Relaxed structures from a DFT study of SiF2I adsorbed on Si-terminated C49-TiSi2(021) (axes a < c < b)

They can include metastable forms and reference structures, such as a clean host or a free molecule. Learned potentials proposed many of the starting structures, and made any amorphous part.

A slab (F2ISi61Ti30), relaxed in rev-vdW-DF2 with the first 50 atoms held:
94
Lattice="11.7086 0 0 -1.6479 11.592 0 0 0 25" pbc="T T F"
Si 1.822 2.099 6
Si 10.859 4.418 6
Si 8.188 6.736 6
Si 5.517 9.055 6
Si 2.845 11.373 6
Si 8.806 2.053 6.371
Si 6.135 4.371 6.371
Si 3.464 6.689 6.371
Si 0.793 9.008 6.371
Si 9.83 11.326 6.371
Ti 7.108 0.096 7.026
Ti 4.437 2.414 7.026
Ti 1.766 4.732 7.026
Ti -0.906 7.051 7.026
Ti 8.132 9.369 7.026
Ti 11.299 2.226 7.299
Ti 8.627 4.544 7.299
Ti 5.956 6.863 7.299
Ti 3.285 9.181 7.299
Ti 0.614 11.499 7.299
Si 9.6 0.269 7.954
Si 6.929 2.587 7.954
Si 4.258 4.906 7.954
Si 1.586 7.224 7.954
Si -1.085 9.543 7.954
Si 4.876 0.222 8.325
Si 2.205 2.541 8.325
Si -0.466 4.859 8.325
Si 8.571 7.177 8.325
Si 5.9 9.496 8.325
Si 0.732 0.844 9.162
Si 9.77 3.162 9.162
Si 7.098 5.481 9.162
Si 4.427 7.799 9.162
Si 1.756 10.117 9.162
Si 7.717 0.797 9.533
Si 5.045 3.115 9.533
Si 2.374 5.434 9.533
Si -0.297 7.752 9.533
Si 8.74 10.07 9.533
Ti 3.347 1.158 10.188
Ti 0.676 3.477 10.188
Ti 9.713 5.795 10.188
Ti 7.042 8.114 10.188
Ti 4.371 10.432 10.188
Ti 10.209 0.97 10.46
Ti 7.538 3.289 10.46
Ti 4.866 5.607 10.46
Ti 2.195 7.926 10.46
Ti -0.476 10.244 10.46
Si 5.842 1.345 11.13
Si 3.172 3.655 11.133
Si 0.5 5.973 11.133
Si 9.545 8.293 11.132
Si 6.87 10.613 11.142
Si 1.15 1.327 11.513
Si 10.187 3.643 11.514
Si 7.514 5.95 11.51
Si 4.811 8.241 11.483
Si 2.164 10.593 11.509
Si 8.714 1.951 12.32
Si 6.042 4.251 12.322
Si 3.357 6.568 12.327
Si 0.689 8.898 12.323
Si 9.746 11.222 12.317
Si 3.918 1.828 12.806
Si 1.255 4.145 12.805
Si 10.293 6.457 12.81
Si 7.648 8.769 12.84
Si 4.934 11.127 12.829
Ti 11.255 2.175 13.337
Ti 8.578 4.487 13.339
Ti 5.909 6.783 13.312
Ti 3.213 9.121 13.316
Ti 0.566 11.444 13.331
Ti 6.458 2.04 13.62
Ti 3.79 4.368 13.614
Ti 1.117 6.684 13.616
Ti 10.151 9.003 13.619
Ti 7.509 11.343 13.575
Si 5.715 9.301 14.22
Si 4.758 0.136 14.364
Si 2.117 2.454 14.365
Si -0.54 4.76 14.365
Si 8.502 7.053 14.374
Si 8.888 2.144 14.637
Si 6.213 4.462 14.638
Si 3.557 6.794 14.644
Si 0.874 9.1 14.639
Si 9.921 11.421 14.631
Si 6.035 9.704 16.502
F 7.424 10.431 16.86
F 4.9 10.653 17.118
I 5.957 7.592 17.768

A slab (F2ISi61Ti30), relaxed in rev-vdW-DF2 with the first 50 atoms held:
94
Lattice="11.7086 0 0 -1.6479 11.592 0 0 0 25" pbc="T T F"
Si 1.822 2.099 6
Si 10.859 4.418 6
Si 8.188 6.736 6
Si 5.517 9.055 6
Si 2.845 11.373 6
Si 8.806 2.053 6.371
Si 6.135 4.371 6.371
Si 3.464 6.689 6.371
Si 0.793 9.008 6.371
Si 9.83 11.326 6.371
Ti 7.108 0.096 7.026
Ti 4.437 2.414 7.026
Ti 1.766 4.732 7.026
Ti -0.906 7.051 7.026
Ti 8.132 9.369 7.026
Ti 11.299 2.226 7.299
Ti 8.627 4.544 7.299
Ti 5.956 6.863 7.299
Ti 3.285 9.181 7.299
Ti 0.614 11.499 7.299
Si 9.6 0.269 7.954
Si 6.929 2.587 7.954
Si 4.258 4.906 7.954
Si 1.586 7.224 7.954
Si -1.085 9.543 7.954
Si 4.876 0.222 8.325
Si 2.205 2.541 8.325
Si -0.466 4.859 8.325
Si 8.571 7.177 8.325
Si 5.9 9.496 8.325
Si 0.732 0.844 9.162
Si 9.77 3.162 9.162
Si 7.098 5.481 9.162
Si 4.427 7.799 9.162
Si 1.756 10.117 9.162
Si 7.717 0.797 9.533
Si 5.045 3.115 9.533
Si 2.374 5.434 9.533
Si -0.297 7.752 9.533
Si 8.74 10.07 9.533
Ti 3.347 1.158 10.188
Ti 0.676 3.477 10.188
Ti 9.713 5.795 10.188
Ti 7.042 8.114 10.188
Ti 4.371 10.432 10.188
Ti 10.209 0.97 10.46
Ti 7.538 3.289 10.46
Ti 4.866 5.607 10.46
Ti 2.195 7.926 10.46
Ti -0.476 10.244 10.46
Si 5.845 1.337 11.135
Si 3.172 3.656 11.135
Si 0.508 5.973 11.133
Si 9.539 8.293 11.14
Si 6.866 10.617 11.133
Si 1.152 1.326 11.514
Si 10.184 3.631 11.509
Si 7.484 5.925 11.484
Si 4.833 8.276 11.509
Si 2.174 10.6 11.514
Si 8.713 1.933 12.324
Si 6.031 4.251 12.324
Si 3.358 6.58 12.324
Si 0.708 8.904 12.318
Si 9.739 11.228 12.318
Si 3.93 1.83 12.806
Si 1.256 4.138 12.814
Si 10.319 6.453 12.831
Si 7.608 8.806 12.831
Si 4.944 11.1 12.815
Ti 11.252 2.167 13.335
Ti 8.581 4.467 13.311
Ti 5.886 6.807 13.311
Ti 3.234 9.126 13.336
Ti 0.573 11.452 13.335
Ti 6.464 2.054 13.62
Ti 3.795 4.37 13.62
Ti 1.111 6.684 13.62
Ti 10.176 9.027 13.564
Ti 7.485 11.314 13.62
Si 8.396 6.974 14.228
Si 4.788 0.14 14.366
Si 2.136 2.442 14.366
Si -0.546 4.736 14.368
Si 5.79 9.399 14.369
Si 8.888 2.147 14.64
Si 3.546 6.783 14.64
Si 0.868 9.104 14.635
Si 9.915 11.415 14.635
Si 6.233 4.484 14.65
Si 8.669 7.291 16.527
F 8.276 8.757 17.044
F 10.164 7.044 17.052
I 7.223 5.703 17.77

A slab (F2ISi61Ti30), relaxed in rev-vdW-DF2 with the first 50 atoms held:
94
Lattice="11.7086 0 0 -1.6479 11.592 0 0 0 25" pbc="T T F"
Si 1.822 2.099 6
Si 10.859 4.418 6
Si 8.188 6.736 6
Si 5.517 9.055 6
Si 2.845 11.373 6
Si 8.806 2.053 6.371
Si 6.135 4.371 6.371
Si 3.464 6.689 6.371
Si 0.793 9.008 6.371
Si 9.83 11.326 6.371
Ti 7.108 0.096 7.026
Ti 4.437 2.414 7.026
Ti 1.766 4.732 7.026
Ti -0.906 7.051 7.026
Ti 8.132 9.369 7.026
Ti 11.299 2.226 7.299
Ti 8.627 4.544 7.299
Ti 5.956 6.863 7.299
Ti 3.285 9.181 7.299
Ti 0.614 11.499 7.299
Si 9.6 0.269 7.954
Si 6.929 2.587 7.954
Si 4.258 4.906 7.954
Si 1.586 7.224 7.954
Si -1.085 9.543 7.954
Si 4.876 0.222 8.325
Si 2.205 2.541 8.325
Si -0.466 4.859 8.325
Si 8.571 7.177 8.325
Si 5.9 9.496 8.325
Si 0.732 0.844 9.162
Si 9.77 3.162 9.162
Si 7.098 5.481 9.162
Si 4.427 7.799 9.162
Si 1.756 10.117 9.162
Si 7.717 0.797 9.533
Si 5.045 3.115 9.533
Si 2.374 5.434 9.533
Si -0.297 7.752 9.533
Si 8.74 10.07 9.533
Ti 3.347 1.158 10.188
Ti 0.676 3.477 10.188
Ti 9.713 5.795 10.188
Ti 7.042 8.114 10.188
Ti 4.371 10.432 10.188
Ti 10.209 0.97 10.46
Ti 7.538 3.289 10.46
Ti 4.866 5.607 10.46
Ti 2.195 7.926 10.46
Ti -0.476 10.244 10.46
Si 5.851 1.336 11.133
Si 3.173 3.656 11.14
Si 0.5 5.98 11.133
Si 9.54 8.292 11.135
Si 6.867 10.612 11.135
Si 1.118 1.288 11.484
Si 10.176 3.639 11.509
Si 7.517 5.964 11.514
Si 4.846 8.281 11.514
Si 2.17 10.586 11.509
Si 8.701 1.944 12.324
Si 6.051 4.267 12.318
Si 3.373 6.591 12.318
Si 0.7 8.888 12.324
Si 9.725 11.206 12.324
Si 3.953 1.817 12.831
Si 1.242 4.17 12.831
Si 10.287 6.463 12.814
Si 7.624 8.785 12.806
Si 4.951 11.094 12.815
Ti 11.229 2.17 13.311
Ti 8.576 4.49 13.335
Ti 5.915 6.816 13.335
Ti 3.238 9.123 13.335
Ti 0.568 11.422 13.311
Ti 6.454 2.047 13.62
Ti 3.81 4.39 13.564
Ti 1.118 6.677 13.62
Ti 10.158 9.009 13.62
Ti 7.49 11.325 13.62
Si 2.029 2.338 14.228
Si 4.796 0.1 14.368
Si -0.577 4.763 14.368
Si 8.483 7.095 14.366
Si 5.83 9.397 14.366
Si 8.889 2.147 14.64
Si 6.211 4.468 14.635
Si 3.549 6.778 14.635
Si 0.874 9.102 14.64
Si 9.928 11.439 14.65
Si 2.303 2.656 16.527
F 3.807 2.46 17.046
F 1.86 4.105 17.049
I 0.918 1.015 17.77

A slab (F2ISi61Ti30), relaxed in rev-vdW-DF2 with the first 50 atoms held:
94
Lattice="11.7086 0 0 -1.6479 11.592 0 0 0 25" pbc="T T F"
Si 1.822 2.099 6
Si 10.859 4.418 6
Si 8.188 6.736 6
Si 5.517 9.055 6
Si 2.845 11.373 6
Si 8.806 2.053 6.371
Si 6.135 4.371 6.371
Si 3.464 6.689 6.371
Si 0.793 9.008 6.371
Si 9.83 11.326 6.371
Ti 7.108 0.096 7.026
Ti 4.437 2.414 7.026
Ti 1.766 4.732 7.026
Ti -0.906 7.051 7.026
Ti 8.132 9.369 7.026
Ti 11.299 2.226 7.299
Ti 8.627 4.544 7.299
Ti 5.956 6.863 7.299
Ti 3.285 9.181 7.299
Ti 0.614 11.499 7.299
Si 9.6 0.269 7.954
Si 6.929 2.587 7.954
Si 4.258 4.906 7.954
Si 1.586 7.224 7.954
Si -1.085 9.543 7.954
Si 4.876 0.222 8.325
Si 2.205 2.541 8.325
Si -0.466 4.859 8.325
Si 8.571 7.177 8.325
Si 5.9 9.496 8.325
Si 0.732 0.844 9.162
Si 9.77 3.162 9.162
Si 7.098 5.481 9.162
Si 4.427 7.799 9.162
Si 1.756 10.117 9.162
Si 7.717 0.797 9.533
Si 5.045 3.115 9.533
Si 2.374 5.434 9.533
Si -0.297 7.752 9.533
Si 8.74 10.07 9.533
Ti 3.347 1.158 10.188
Ti 0.676 3.477 10.188
Ti 9.713 5.795 10.188
Ti 7.042 8.114 10.188
Ti 4.371 10.432 10.188
Ti 10.209 0.97 10.46
Ti 7.538 3.289 10.46
Ti 4.866 5.607 10.46
Ti 2.195 7.926 10.46
Ti -0.476 10.244 10.46
Si 5.843 1.332 11.133
Si 3.182 3.647 11.128
Si 0.494 5.975 11.136
Si 9.541 8.289 11.138
Si 6.861 10.622 11.127
Si 1.146 1.328 11.519
Si 10.168 3.653 11.537
Si 7.526 5.944 11.533
Si 4.847 8.275 11.516
Si 2.171 10.596 11.516
Si 8.71 1.958 12.327
Si 6.051 4.256 12.328
Si 3.375 6.58 12.327
Si 0.699 8.897 12.321
Si 9.736 11.227 12.326
Si 3.923 1.817 12.815
Si 1.283 4.134 12.76
Si 10.294 6.471 12.828
Si 7.608 8.806 12.775
Si 4.94 11.086 12.812
Ti 11.248 2.181 13.343
Ti 5.911 6.81 13.338
Ti 3.229 9.117 13.328
Ti 0.563 11.439 13.337
Ti 8.575 4.517 13.493
Ti 6.471 2.021 13.592
Ti 3.799 4.36 13.614
Ti 1.122 6.676 13.62
Ti 10.154 9.019 13.611
Ti 7.469 11.347 13.605
Si -0.474 4.713 14.325
Si 8.457 7.156 14.342
Si 4.785 0.117 14.357
Si 2.109 2.447 14.353
Si 5.831 9.391 14.361
Si 3.549 6.776 14.641
Si 0.869 9.089 14.633
Si 9.892 11.429 14.645
Si 8.84 2.098 14.733
Si 6.191 4.425 14.651
Si 8.759 5.126 16.051
F 9.965 5.841 16.867
F 7.5 5.482 17.017
I 9.255 2.678 17.337

A slab (F2ISi61Ti30), relaxed in rev-vdW-DF2 with the first 50 atoms held:
94
Lattice="11.7086 0 0 -1.6479 11.592 0 0 0 25" pbc="T T F"
Si 1.822 2.099 6
Si 10.859 4.418 6
Si 8.188 6.736 6
Si 5.517 9.055 6
Si 2.845 11.373 6
Si 8.806 2.053 6.371
Si 6.135 4.371 6.371
Si 3.464 6.689 6.371
Si 0.793 9.008 6.371
Si 9.83 11.326 6.371
Ti 7.108 0.096 7.026
Ti 4.437 2.414 7.026
Ti 1.766 4.732 7.026
Ti -0.906 7.051 7.026
Ti 8.132 9.369 7.026
Ti 11.299 2.226 7.299
Ti 8.627 4.544 7.299
Ti 5.956 6.863 7.299
Ti 3.285 9.181 7.299
Ti 0.614 11.499 7.299
Si 9.6 0.269 7.954
Si 6.929 2.587 7.954
Si 4.258 4.906 7.954
Si 1.586 7.224 7.954
Si -1.085 9.543 7.954
Si 4.876 0.222 8.325
Si 2.205 2.541 8.325
Si -0.466 4.859 8.325
Si 8.571 7.177 8.325
Si 5.9 9.496 8.325
Si 0.732 0.844 9.162
Si 9.77 3.162 9.162
Si 7.098 5.481 9.162
Si 4.427 7.799 9.162
Si 1.756 10.117 9.162
Si 7.717 0.797 9.533
Si 5.045 3.115 9.533
Si 2.374 5.434 9.533
Si -0.297 7.752 9.533
Si 8.74 10.07 9.533
Ti 3.347 1.158 10.188
Ti 0.676 3.477 10.188
Ti 9.713 5.795 10.188
Ti 7.042 8.114 10.188
Ti 4.371 10.432 10.188
Ti 10.209 0.97 10.46
Ti 7.538 3.289 10.46
Ti 4.866 5.607 10.46
Ti 2.195 7.926 10.46
Ti -0.476 10.244 10.46
Si 5.857 1.337 11.144
Si 3.175 3.66 11.129
Si 0.503 5.973 11.136
Si 9.537 8.293 11.127
Si 6.871 10.623 11.138
Si 1.144 1.302 11.487
Si 10.154 3.605 11.49
Si 7.497 5.967 11.486
Si 4.846 8.265 11.505
Si 2.132 10.557 11.478
Si 6.041 4.255 12.309
Si 3.374 6.561 12.314
Si 0.679 8.887 12.323
Si 9.702 11.209 12.312
Si 8.791 2.026 12.608
Si 3.922 1.859 12.799
Si 1.286 4.151 12.792
Si 10.301 6.496 12.787
Si 7.622 8.778 12.774
Si 4.956 11.083 12.792
Ti 11.367 2.166 13.329
Ti 8.562 4.621 13.319
Ti 5.913 6.79 13.327
Ti 3.232 9.08 13.294
Ti 0.523 11.449 13.316
Ti 6.441 2.047 13.578
Ti 3.814 4.364 13.613
Ti 1.137 6.704 13.603
Ti 10.155 9.025 13.609
Ti 7.443 11.268 13.634
Si 2.994 11.563 14.178
Si 8.494 7.131 14.338
Si 5.797 9.303 14.298
Si 2.151 2.452 14.351
Si -0.473 4.854 14.41
Si 6.261 4.425 14.621
Si 3.557 6.771 14.628
Si 0.881 9.13 14.634
Si 9.863 11.442 14.623
Si 9.722 3.148 15.019
I 7.814 0.971 16.075
Si 5.371 0.108 16.345
F 4.759 1.25 17.286
F 3.767 10.398 17.275

A slab (F2ISi61Ti30), relaxed in rev-vdW-DF2 with the first 50 atoms held:
94
Lattice="11.7086 0 0 -1.6479 11.592 0 0 0 25" pbc="T T F"
Si 1.822 2.099 6
Si 10.859 4.418 6
Si 8.188 6.736 6
Si 5.517 9.055 6
Si 2.845 11.373 6
Si 8.806 2.053 6.371
Si 6.135 4.371 6.371
Si 3.464 6.689 6.371
Si 0.793 9.008 6.371
Si 9.83 11.326 6.371
Ti 7.108 0.096 7.026
Ti 4.437 2.414 7.026
Ti 1.766 4.732 7.026
Ti -0.906 7.051 7.026
Ti 8.132 9.369 7.026
Ti 11.299 2.226 7.299
Ti 8.627 4.544 7.299
Ti 5.956 6.863 7.299
Ti 3.285 9.181 7.299
Ti 0.614 11.499 7.299
Si 9.6 0.269 7.954
Si 6.929 2.587 7.954
Si 4.258 4.906 7.954
Si 1.586 7.224 7.954
Si -1.085 9.543 7.954
Si 4.876 0.222 8.325
Si 2.205 2.541 8.325
Si -0.466 4.859 8.325
Si 8.571 7.177 8.325
Si 5.9 9.496 8.325
Si 0.732 0.844 9.162
Si 9.77 3.162 9.162
Si 7.098 5.481 9.162
Si 4.427 7.799 9.162
Si 1.756 10.117 9.162
Si 7.717 0.797 9.533
Si 5.045 3.115 9.533
Si 2.374 5.434 9.533
Si -0.297 7.752 9.533
Si 8.74 10.07 9.533
Ti 3.347 1.158 10.188
Ti 0.676 3.477 10.188
Ti 9.713 5.795 10.188
Ti 7.042 8.114 10.188
Ti 4.371 10.432 10.188
Ti 10.209 0.97 10.46
Ti 7.538 3.289 10.46
Ti 4.866 5.607 10.46
Ti 2.195 7.926 10.46
Ti -0.476 10.244 10.46
Si 3.176 3.649 11.138
Si 0.502 5.974 11.138
Si 9.531 8.295 11.138
Si 5.856 1.336 11.159
Si 6.864 10.622 11.159
Si 1.171 1.287 11.477
Si 10.17 3.624 11.49
Si 7.475 5.977 11.477
Si 4.827 8.252 11.491
Si 2.147 10.577 11.491
Si 6.04 4.245 12.313
Si 3.365 6.552 12.305
Si 0.671 8.89 12.304
Si 9.719 11.214 12.312
Si 8.774 2.015 12.521
Si 3.941 1.84 12.806
Si 1.286 4.154 12.801
Si 10.297 6.495 12.801
Si 7.633 8.798 12.805
Si 4.936 11.084 12.801
Ti 11.399 2.153 13.283
Ti 8.541 4.633 13.282
Ti 5.908 6.807 13.341
Ti 3.194 9.076 13.257
Ti 0.566 11.444 13.34
Ti 6.459 2.037 13.626
Ti 3.82 4.36 13.611
Ti 1.132 6.701 13.614
Ti 10.145 9.032 13.611
Ti 7.473 11.318 13.625
Si 2.165 2.449 14.344
Si 8.486 7.125 14.344
Si 4.709 0.015 14.368
Si -0.518 4.8 14.403
Si 5.716 9.3 14.367
Si 6.259 4.45 14.621
Si 3.562 6.768 14.611
Si 0.856 9.116 14.611
Si 9.89 11.46 14.621
Si 9.588 2.954 14.793
I 8.041 1.168 15.95
Si 4.145 10.172 15.972
F 3.17 9.05 16.633
F 4.704 10.803 17.357
